Relaxed crystal structures

CuIn3Si2 (P63/mmc), relaxed in r2SCAN:
{"group": "P6_3/mmc", "cell": {"a": 3.873, "c": 21.611}, "sites": [["Cu", "2a", 0, 0, 0], ["In", "2b", 0, 0, 0.25], ["In", "4f", "1/3", "2/3", 0.1555], ["Si", "4f", "1/3", "2/3", 0.0325]]}

CuIn3Si2 (P-3m1), relaxed in r2SCAN:
{"group": "P-3m1", "cell": {"a": 4.093, "c": 110.021}, "sites": [["Si", "2c", 0, 0, 0.0107], ["Si", "2d", "1/3", "2/3", 0.0172], ["Si", "2d", "1/3", "2/3", 0.0387], ["Si", "2d", "2/3", "1/3", 0.0452], ["Si", "2d", "2/3", "1/3", 0.0666], ["Si", "2c", 0, 0, 0.0731], ["Si", "2c", 0, 0, 0.0946], ["Si", "2d", "1/3", "2/3", 0.1011], ["Si", "2d", "1/3", "2/3", 0.1225], ["Si", "2d", "2/3", "1/3", 0.129], ["Si", "2d", "2/3", "1/3", 0.1505], ["Si", "2c", 0, 0, 0.1568], ["In", "2c", 0, 0, 0.1807], ["In", "2d", "1/3", "2/3", 0.1978], ["In", "2d", "2/3", "1/3", 0.2164], ["In", "2d", "1/3", "2/3", 0.2346], ["In", "2c", 0, 0, 0.2534], ["In", "2d", "2/3", "1/3", 0.2707], ["In", "2d", "1/3", "2/3", 0.2874], ["Cu", "2d", "2/3", "1/3", 0.2976], ["In", "2c", 0, 0, 0.3076], ["In", "2d", "2/3", "1/3", 0.324], ["Cu", "2c", 0, 0, 0.3341], ["In", "2d", "1/3", "2/3", 0.3444], ["In", "2c", 0, 0, 0.3609], ["Cu", "2d", "1/3", "2/3", 0.371], ["In", "2d", "2/3", "1/3", 0.3812], ["In", "2d", "1/3", "2/3", 0.3977], ["Cu", "2d", "2/3", "1/3", 0.4079], ["In", "2c", 0, 0, 0.4181], ["In", "2d", "2/3", "1/3", 0.4345], ["Cu", "2c", 0, 0, 0.4447], ["In", "2d", "1/3", "2/3", 0.4549], ["In", "2c", 0, 0, 0.4714], ["Cu", "2d", "1/3", "2/3", 0.4816], ["In", "2d", "2/3", "1/3", 0.4918]]}

CuIn3Si2 (Pca21), relaxed in r2SCAN:
{"group": "Pca2_1", "cell": {"a": 6.543, "b": 37.905, "c": 6.342}, "sites": [["Si", "4a", 0.0811, 0.0263, 0.0616], ["Si", "4a", 0.084, 0.0246, 0.4342], ["Si", "4a", 0.5819, 0.075, 0.0623], ["Si", "4a", 0.5854, 0.077, 0.4331], ["Si", "4a", 0.0821, 0.1273, 0.0625], ["Si", "4a", 0.0872, 0.1243, 0.4304], ["In", "4a", 1, 0.1961, 1.0071], ["In", "4a", 0.9656, 0.1887, 0.5269], ["In", "4a", 0.2459, 0.2518, 0.2666], ["In", "4a", 0.7552, 0.2552, 0.2683], ["Cu", "4a", 0.4964, 0.295, 0.0248], ["In", "4a", 0.2501, 0.3364, 0.2743], ["In", "4a", 0.7501, 0.3374, 0.2749], ["Cu", "4a", 0.0009, 0.3773, 0.0244], ["In", "4a", 0.25, 0.4181, 0.2741], ["In", "4a", 0.75, 0.4184, 0.2743], ["Cu", "4a", 0.5002, 0.4595, 0.0243], ["In", "4a", 0.2497, 0.4999, 0.2745]]}

CuIn3Si2 (P1), relaxed in r2SCAN:
{"group": "P1", "cell": {"a": 7.685, "b": 7.677, "c": 30.889, "alpha": 92.92, "beta": 88.65, "gamma": 119.86}, "sites": [["Si", "1a", 0.3333, 0.6687, 0.0123], ["Si", "1a", 0.8285, 0.6628, 0.0129], ["Si", "1a", 0.3376, 0.164, 0.0119], ["Si", "1a", 0.842, 0.1754, 0.0128], ["Si", "1a", 0.3347, 0.6841, 0.0885], ["Si", "1a", 0.8248, 0.6784, 0.0896], ["Si", "1a", 0.3402, 0.1767, 0.0888], ["Si", "1a", 0.8445, 0.196, 0.0896], ["Si", "1a", 0.0035, 0.0209, 0.11], ["Si", "1a", 0.5146, 0.021, 0.1153], ["Si", "1a", 0.0056, 0.5359, 0.1163], ["Si", "1a", 0.4888, 0.5114, 0.1151], ["Si", "1a", 0.6686, 0.3265, 0.9856], ["Si", "1a", 0.1741, 0.3311, 0.9867], ["Si", "1a", 0.6687, 0.8333, 0.9894], ["Si", "1a", 0.1615, 0.8257, 0.9868], ["Si", "1a", 0.6677, 0.3087, 0.9088], ["Si", "1a", 0.1723, 0.3163, 0.9097], ["Si", "1a", 0.6673, 0.8145, 0.9136], ["Si", "1a", 0.1611, 0.811, 0.9099], ["Si", "1a", -0.0047, 0.9773, 0.8858], ["Si", "1a", 0.495, 0.9657, 0.8859], ["Si", "1a", 0.0012, 0.4736, 0.884], ["Si", "1a", 0.5082, 0.4796, 0.8854], ["In", "1a", 0.0065, 0.0403, 0.1946], ["In", "1a", 0.5612, -0.0384, 0.198], ["In", "1a", 0.078, 0.6722, 0.1989], ["In", "1a", 0.3721, 0.4811, 0.198], ["In", "1a", 0.3311, 0.0576, 0.2609], ["In", "1a", -0.0002, 0.3664, 0.2607], ["In", "1a", 0.6911, 0.7255, 0.26], ["Cu", "1a", 0.6663, 0.0549, 0.2883], ["Cu", "1a", 0.0077, 0.7137, 0.2885], ["Cu", "1a", 0.3493, 0.399, 0.2882], ["In", "1a", 0.0084, 0.0624, 0.3203], ["In", "1a", 0.3422, 0.7305, 0.3198], ["In", "1a", 0.6744, 0.3959, 0.3203], ["In", "1a", 0.6705, 0.0723, 0.3787], ["In", "1a", 0.0083, 0.7365, 0.3787], ["In", "1a", 0.3422, 0.41, 0.3787], ["Cu", "1a", 0.0085, 0.0789, 0.4067], ["Cu", "1a", 0.3418, 0.7476, 0.4087], ["Cu", "1a", 0.6738, 0.4132, 0.4088], ["In", "1a", 0.3409, 0.0863, 0.439], ["In", "1a", 0.0086, 0.4183, 0.4385], ["In", "1a", 0.676, 0.7542, 0.4388], ["In", "1a", 0.0085, 0.0959, 0.4957], ["In", "1a", 0.3411, 0.7634, 0.4968], ["In", "1a", 0.6737, 0.4293, 0.4968], ["Cu", "1a", 0.3404, 0.1027, 0.5279], ["Cu", "1a", 0.0074, 0.4331, 0.5265], ["Cu", "1a", 0.6759, 0.7708, 0.5271], ["In", "1a", 0.6768, 0.1102, 0.5575], ["In", "1a", 0.0075, 0.7719, 0.5568], ["In", "1a", 0.341, 0.4438, 0.557], ["In", "1a", 0.3408, 0.1191, 0.6154], ["In", "1a", 0.0081, 0.4507, 0.615], ["In", "1a", 0.6759, 0.7878, 0.615], ["Cu", "1a", 0.6789, 0.1285, 0.6477], ["Cu", "1a", 0.0073, 0.7881, 0.6459], ["Cu", "1a", 0.3413, 0.464, 0.6465], ["In", "1a", 0.0159, 0.1282, 0.6749], ["In", "1a", 0.3458, 0.8071, 0.6758], ["In", "1a", 0.6671, 0.462, 0.6743], ["In", "1a", 0.3313, 0.1335, 0.7767], ["In", "1a", 0.7117, 0.1524, 0.7351], ["In", "1a", 0.3193, 0.4832, 0.7342], ["In", "1a", 0.987, 0.7556, 0.7339], ["In", "1a", -0.0816, 1.0147, 0.8036], ["In", "1a", 0.4554, 0.8436, 0.8023], ["In", "1a", 0.006, 0.4682, 0.7982], ["In", "1a", 0.6372, 0.5499, 0.8028]]}

CuIn3Si2 (Cmcm), relaxed in r2SCAN:
{"group": "Cmcm", "cell": {"a": 3.861, "b": 209.91, "c": 3.845}, "sites": [["Si", "4c", 0, 0.0032, 0.25], ["Si", "4c", 0.5, 0.0097, 0.25], ["Si", "4c", 0.5, 0.0162, 0.75], ["Si", "4c", 0, 0.0227, 0.75], ["Si", "4c", 0, 0.0292, 0.25], ["Si", "4c", 0.5, 0.0356, 0.25], ["Si", "4c", 0.5, 0.0421, 0.75], ["Si", "4c", 0, 0.0486, 0.75], ["Si", "4c", 0, 0.0551, 0.25], ["Si", "4c", 0.5, 0.0615, 0.25], ["Si", "4c", 0.5, 0.068, 0.75], ["Si", "4c", 0, 0.0745, 0.75], ["Cu", "4c", 0, 0.081, 0.25], ["Cu", "4c", 0.5, 0.081, 0.75], ["Cu", "4c", 0, 0.0901, 0.75], ["In", "4c", 0.5, 0.0899, 0.25], ["Cu", "4c", 0, 0.0987, 0.25], ["Cu", "4c", 0.5, 0.0989, 0.75], ["Cu", "4c", 0, 0.1064, 0.75], ["In", "4c", 0.5, 0.1087, 0.25], ["In", "4c", 0, 0.1189, 0.75], ["In", "4c", 0.5, 0.1266, 0.25], ["In", "4c", 0, 0.1352, 0.75], ["In", "4c", 0.5, 0.1436, 0.25], ["In", "4c", 0, 0.1522, 0.75], ["In", "4c", 0.5, 0.1608, 0.25], ["In", "4c", 0, 0.1693, 0.75], ["In", "4c", 0.5, 0.1778, 0.25], ["In", "4c", 0, 0.1862, 0.75], ["In", "4c", 0.5, 0.1947, 0.25], ["In", "4c", 0, 0.2032, 0.75], ["In", "4c", 0.5, 0.2118, 0.25], ["In", "4c", 0, 0.2202, 0.75], ["In", "4c", 0.5, 0.2288, 0.25], ["In", "4c", 0, 0.2372, 0.75], ["In", "4c", 0.5, 0.2458, 0.25]]}

CuIn3Si2 (P-1), relaxed in r2SCAN:
{"group": "P-1", "cell": {"a": 4.031, "b": 6.562, "c": 59.732, "alpha": 90.96, "beta": 91.92, "gamma": 90}, "sites": [["Si", "2i", 0.0098, 0.0035, 0.0198], ["Si", "2i", 0.5098, 0.5035, 0.0197], ["Si", "2i", 0.0162, 0.3454, 0.0325], ["Si", "2i", 0.5162, 0.8442, 0.0326], ["Si", "2i", 0.0358, 0.3525, 0.072], ["Si", "2i", 0.5359, 0.8507, 0.0722], ["Si", "2i", 0.0424, 0.6929, 0.0852], ["Si", "2i", 0.542, 0.1929, 0.0844], ["Si", "2i", 0.0622, 0.7001, 0.1251], ["Si", "2i", 0.5616, 0.2007, 0.1238], ["Si", "2i", 0.068, 0.0439, 0.1367], ["Si", "2i", 0.5682, 0.5389, 0.1373], ["In", "2i", 0.0902, 0.1153, 0.1803], ["In", "2i", 0.5894, 0.5035, 0.1811], ["In", "2i", 0.6098, 0.1835, 0.2189], ["In", "2i", 1.1022, 0.7342, 0.2075], ["In", "2i", 0.1264, -0.0447, 0.251], ["In", "2i", 0.1245, 0.4469, 0.248], ["In", "2i", 0.645, -0.0503, 0.2885], ["In", "2i", 0.6439, 0.4932, 0.2866], ["Cu", "2i", 0.1446, 0.2205, 0.288], ["In", "2i", 0.164, -0.0077, 0.3269], ["In", "2i", 0.1637, 0.456, 0.3264], ["Cu", "2i", 0.6638, 0.7223, 0.3265], ["In", "2i", 0.6831, -0.0378, 0.3652], ["In", "2i", 0.6829, 0.4974, 0.3651], ["Cu", "2i", 0.183, 0.2299, 0.3652], ["In", "2i", 0.2021, 0.0033, 0.4037], ["In", "2i", 0.2021, 0.4683, 0.4035], ["Cu", "2i", 0.7022, 0.7359, 0.4037], ["In", "2i", 0.7213, -0.0262, 0.4421], ["In", "2i", 0.7212, 0.5093, 0.4421], ["Cu", "2i", 0.2213, 0.2419, 0.4422], ["In", "2i", 0.2404, 0.0151, 0.4807], ["In", "2i", 0.2404, 0.4795, 0.4807], ["Cu", "2i", 0.7405, 0.7474, 0.4808]]}

CuIn2 (Pnma), no spin, relaxed in r2SCAN:
{"group": "Pnma", "cell": {"a": 7.187, "b": 4.067, "c": 8.231}, "sites": [["Cu", "4c", 0.2503, 0.25, 0.1348], ["In", "4c", 0.1406, 0.25, 0.4386], ["In", "4c", 0.0408, 0.25, 0.8377]]}

CuIn3Si2 (Cmcm), relaxed in r2SCAN:
{"group": "Cmcm", "cell": {"a": 4.061, "b": 120.289, "c": 6.406}, "sites": [["Cu", "4c", 0, 0.144, 0.25], ["Cu", "4c", 0, 0.1827, 0.25], ["Cu", "4c", 0, 0.2212, 0.25], ["Cu", "4c", 0, 0.2596, 0.25], ["Cu", "4c", 0, 0.298, 0.25], ["Cu", "4c", 0, 0.3365, 0.25], ["In", "4c", 0, 0.3918, 0.25], ["In", "4c", 0, 0.6087, 0.25], ["In", "8f", 0, 0.0934, 0.0075], ["In", "8f", 0, 0.1247, 0.5027], ["In", "8f", 0, 0.1635, 0.016], ["In", "8f", 0, 0.2019, 0.0154], ["In", "8f", 0, 0.2404, 0.0151], ["In", "8f", 0, 0.2789, 0.0153], ["In", "8f", 0, 0.3173, 0.0155], ["In", "8f", 0, 0.3559, 0.0187], ["Si", "8f", 0, 0.0179, 0.5624], ["Si", "8f", 0, 0.0363, 0.0625], ["Si", "8f", 0, 0.0717, 0.5654], ["Si", "8f", 0, 0.4365, 0.5636], ["Si", "8f", 0, 0.455, 0.0625], ["Si", "8f", 0, 0.4908, 0.5624]]}

CuIn3Si2 (P2/m), relaxed in r2SCAN:
{"group": "P2/m", "cell": {"a": 10.567, "b": 3.646, "c": 7.063, "beta": 93.72}, "sites": [["Si", "2m", 0.1094, 0, 0.0439], ["Si", "2n", 0.2274, 0.5, 0.9562], ["Cu", "2m", 0.3972, 0, 0.8993], ["In", "2m", 0.1195, 0, 0.4156], ["In", "2n", 0.3129, 0.5, 0.6028], ["In", "2n", 0.4229, 0.5, 0.2211]]}

CuIn3Si2 (P1), relaxed in r2SCAN:
{"group": "P1", "cell": {"a": 4.02, "b": 6.562, "c": 59.923, "alpha": 92.1, "beta": 89.04, "gamma": 89.84}, "sites": [["Si", "1a", 0.995, 0.001, 0.0198], ["Si", "1a", 0.4963, 0.5013, 0.0195], ["Si", "1a", 0.9933, 0.3454, 0.0323], ["Si", "1a", 0.4923, 0.8437, 0.0326], ["Si", "1a", 0.9831, 0.3597, 0.0717], ["Si", "1a", 0.4826, 0.8573, 0.072], ["Si", "1a", 0.9797, 0.7018, 0.0851], ["Si", "1a", 0.4803, 0.2019, 0.0841], ["Si", "1a", 0.97, 0.7158, 0.1247], ["Si", "1a", 0.4704, 0.2173, 0.1233], ["Si", "1a", 0.9675, 0.0622, 0.1362], ["Si", "1a", 0.4673, 0.5571, 0.137], ["Si", "1a", 0.0042, 0.9869, 0.9804], ["Si", "1a", 0.5068, 0.4873, 0.9802], ["Si", "1a", 0.0101, 0.6439, 0.9674], ["Si", "1a", 0.5065, 0.1435, 0.9676], ["Si", "1a", 0.0227, 0.6298, 0.928], ["Si", "1a", 0.5141, 0.1297, 0.9281], ["Si", "1a", 0.0154, 0.286, 0.9154], ["Si", "1a", 0.5271, 0.7866, 0.9153], ["Si", "1a", 0.0233, 0.2703, 0.8759], ["Si", "1a", 0.5372, 0.7717, 0.8759], ["Si", "1a", 0.043, 0.9273, 0.863], ["Si", "1a", 0.523, 0.4294, 0.8633], ["In", "1a", 0.9559, 0.1372, 0.1796], ["In", "1a", 0.4546, 0.526, 0.1808], ["In", "1a", 0.9472, 0.7647, 0.2072], ["In", "1a", 0.4471, 0.2041, 0.2182], ["In", "1a", 0.9414, 0.9841, 0.2516], ["In", "1a", 0.9411, 0.483, 0.2478], ["In", "1a", 0.4329, 0.0128, 0.2896], ["In", "1a", 0.4309, 0.5152, 0.2869], ["In", "1a", 0.9244, 0.7555, 0.32], ["In", "1a", 0.9247, 0.2639, 0.3205], ["In", "1a", 0.4164, 0.7398, 0.3595], ["In", "1a", 0.4151, 0.2826, 0.3594], ["Cu", "1a", 0.916, 0.0107, 0.3591], ["In", "1a", 0.9057, 0.7938, 0.3984], ["In", "1a", 0.907, 0.2527, 0.3984], ["Cu", "1a", 0.4064, 0.5232, 0.3984], ["In", "1a", 0.3973, 0.7668, 0.4371], ["In", "1a", 0.3964, 0.305, 0.437], ["Cu", "1a", 0.8968, 0.0359, 0.4372], ["In", "1a", 0.8872, 0.818, 0.4757], ["In", "1a", 0.888, 0.2789, 0.4757], ["Cu", "1a", 0.3875, 0.5487, 0.4758], ["In", "1a", 0.3789, 0.792, 0.5143], ["In", "1a", 0.3778, 0.3305, 0.5143], ["Cu", "1a", 0.8783, 0.0614, 0.5144], ["In", "1a", 0.8685, 0.8438, 0.5529], ["In", "1a", 0.8701, 0.3048, 0.5529], ["Cu", "1a", 0.3693, 0.5742, 0.553], ["In", "1a", 0.3607, 0.8184, 0.5915], ["In", "1a", 0.3596, 0.3564, 0.5915], ["Cu", "1a", 0.8601, 0.0872, 0.5915], ["In", "1a", 0.8502, 0.8695, 0.6301], ["In", "1a", 0.8522, 0.3313, 0.6301], ["Cu", "1a", 0.3512, 0.6002, 0.63], ["In", "1a", 0.342, 0.8437, 0.6686], ["In", "1a", 0.3423, 0.3824, 0.6686], ["Cu", "1a", 0.8423, 0.1131, 0.6684], ["In", "1a", 0.8302, 0.895, 0.7071], ["In", "1a", 0.8356, 0.3562, 0.7071], ["Cu", "1a", 0.3333, 0.6257, 0.7069], ["In", "1a", 0.3204, 0.866, 0.7455], ["In", "1a", 0.326, 0.4102, 0.7455], ["Cu", "1a", 0.8235, 0.1384, 0.7454], ["In", "1a", 0.7901, 0.922, 0.7835], ["In", "1a", 0.836, 0.3782, 0.7837], ["Cu", "1a", 0.3124, 0.6519, 0.7858], ["In", "1a", 0.2369, 0.938, 0.8206], ["In", "1a", 0.3691, 0.3968, 0.8207]]}

CuIn3Si2 (C2/m), relaxed in r2SCAN:
{"group": "C2/m", "cell": {"a": 119.459, "b": 4.031, "c": 6.561, "beta": 91.53}, "sites": [["Cu", "4i", 0.144, 0, 0.2019], ["Cu", "4i", 0.1826, 0, 0.2177], ["Cu", "4i", 0.2211, 0, 0.2366], ["Cu", "4i", 0.2596, 0, 0.2543], ["Cu", "4i", 0.2981, 0, 0.2729], ["Cu", "4i", 0.3368, 0, 0.2929], ["In", "4i", 0.0903, 0, 0.0862], ["In", "4i", 0.1036, 0, 0.7047], ["In", "4i", 0.1241, 0, 0.4267], ["In", "4i", 0.1254, 0, 0.9335], ["In", "4i", 0.1632, 0, 0.4406], ["In", "4i", 0.1635, 0, 0.9772], ["In", "4i", 0.2018, 0, 0.4595], ["In", "4i", 0.2018, 0, 0.9945], ["In", "4i", 0.2403, 0, 0.0132], ["In", "4i", 0.2404, 0, 0.4777], ["In", "4i", 0.2789, 0, 0.0316], ["In", "4i", 0.2789, 0, 0.4961], ["In", "4i", 0.3174, 0, 0.0497], ["In", "4i", 0.3175, 0, 0.5147], ["In", "4i", 0.3558, 0, 0.0682], ["In", "4i", 0.3567, 0, 0.5256], ["In", "4i", 0.3904, 0, 0.8372], ["In", "4i", 0.4097, 0, 0.5274], ["Si", "4i", 0.0099, 0, 0.0043], ["Si", "4i", 0.0163, 0, 0.6687], ["Si", "4i", 0.0361, 0, 0.678], ["Si", "4i", 0.0422, 0, 0.3406], ["Si", "4i", 0.0619, 0, 0.3473], ["Si", "4i", 0.0685, 0, 0.0139], ["Si", "4i", 0.4316, 0, 0.4914], ["Si", "4i", 0.4375, 0, 0.1523], ["Si", "4i", 0.4574, 0, 0.1592], ["Si", "4i", 0.464, 0, 0.8239], ["Si", "4i", 0.4838, 0, 0.8326], ["Si", "4i", 0.4901, 0, 0.4957]]}

CuIn3Si2 (P-1), relaxed in r2SCAN:
{"group": "P-1", "cell": {"a": 7.658, "b": 7.653, "c": 31.6, "alpha": 90.9, "beta": 91.09, "gamma": 119.83}, "sites": [["Si", "2i", 0.3322, 0.6644, 0.0111], ["Si", "2i", 0.8417, 0.6738, 0.0128], ["Si", "2i", 0.3374, 0.1742, 0.0133], ["Si", "2i", 0.8297, 0.161, 0.0123], ["Si", "2i", 0.3432, 0.6742, 0.086], ["Si", "2i", 0.8511, 0.6882, 0.0876], ["Si", "2i", 0.3495, 0.1849, 0.0883], ["Si", "2i", 0.8443, 0.1734, 0.0873], ["Si", "2i", 0.0239, 0.0231, 0.1153], ["Si", "2i", 0.5113, 0.0098, 0.1108], ["Si", "2i", 0.0117, 0.5121, 0.1103], ["Si", "2i", 0.523, 0.5233, 0.1127], ["In", "2i", 0.023, 0.0276, 0.2047], ["In", "2i", 0.3897, -0.0313, 0.189], ["In", "2i", 0.9751, 0.4037, 0.1894], ["In", "2i", 0.6362, 0.6415, 0.1928], ["In", "2i", 0.3212, 0.6397, 0.2449], ["In", "2i", 0.6362, 0.319, 0.2434], ["In", "2i", 0.6484, -0.0203, 0.2962], ["In", "2i", -0.0218, 0.6486, 0.296], ["In", "2i", 0.2755, 0.2767, 0.2903], ["Cu", "2i", -0.0285, -0.0279, 0.3275], ["Cu", "2i", 0.3089, 0.6392, 0.3275], ["Cu", "2i", 0.6379, 0.31, 0.3265], ["In", "2i", 0.3131, -0.0184, 0.3554], ["In", "2i", -0.0202, 0.3137, 0.3554], ["In", "2i", 0.6427, 0.6436, 0.3553], ["In", "2i", -0.0149, -0.0152, 0.4133], ["In", "2i", 0.3228, 0.6557, 0.4128], ["In", "2i", 0.6554, 0.3227, 0.4125], ["Cu", "2i", 0.3252, -0.0074, 0.4423], ["Cu", "2i", -0.0085, 0.3248, 0.4422], ["Cu", "2i", 0.6599, 0.6595, 0.443], ["In", "2i", 0.6618, -0.003, 0.4712], ["In", "2i", -0.0029, 0.6627, 0.4713], ["In", "2i", 0.3301, 0.3306, 0.4709]]}

CuIn3Si2 (Pbcm), relaxed in r2SCAN:
{"group": "Pbcm", "cell": {"a": 26.223, "b": 6.507, "c": 6.173}, "sites": [["Cu", "4d", 0.0599, -0.0002, 0.25], ["Cu", "4d", 0.1795, 0.4985, 0.25], ["In", "4c", 0.0004, 0.25, 0], ["In", "4c", 0.12, 0.25, 0], ["In", "4c", 0.2403, 0.25, 0], ["In", "4c", 0.7623, 0.25, 0], ["In", "4c", 0.881, 0.25, 0], ["In", "4d", 0.3202, 0.9681, 0.25], ["Si", "8e", 0.3871, 0.0774, 0.5576], ["Si", "8e", 0.4626, 0.5804, 0.5606]]}

CuIn3Si2 (Pmc21), no spin, relaxed in r2SCAN:
{"group": "Pmc2_1", "cell": {"a": 6.305, "b": 39.157, "c": 6.459}, "sites": [["Si", "4c", 0.1864, 0.0248, 0.8306], ["Si", "4c", 0.3136, 0.0247, 0.168], ["Si", "4c", 0.1855, 0.0739, 0.332], ["Si", "4c", 0.3146, 0.0741, 0.6671], ["Si", "4c", 0.185, 0.1227, 0.832], ["Si", "4c", 0.3144, 0.1225, 0.1672], ["In", "4c", 0.2478, 0.1873, 0.2571], ["In", "4c", 0.2627, 0.1868, 0.7313], ["Cu", "2a", 0, 0.2265, 0.5021], ["Cu", "2b", 0.5, 0.2256, 0.0011], ["In", "4c", 0.2503, 0.2665, 0.2499], ["In", "4c", 0.2498, 0.2662, 0.7533], ["Cu", "2a", 0, 0.3071, 0.0014], ["Cu", "2b", 0.5, 0.3066, 0.5016], ["In", "4c", 0.2501, 0.3459, 0.252], ["In", "4c", 0.2499, 0.3458, 0.7507], ["In", "4c", 0.2504, 0.4204, 0.2508], ["In", "4c", 0.2501, 0.4203, 0.7514], ["Cu", "2a", 0, 0.4594, 0.0011], ["Cu", "2b", 0.5, 0.4594, 0.5015], ["In", "4c", 0.2501, 0.5, 0.2513]]}
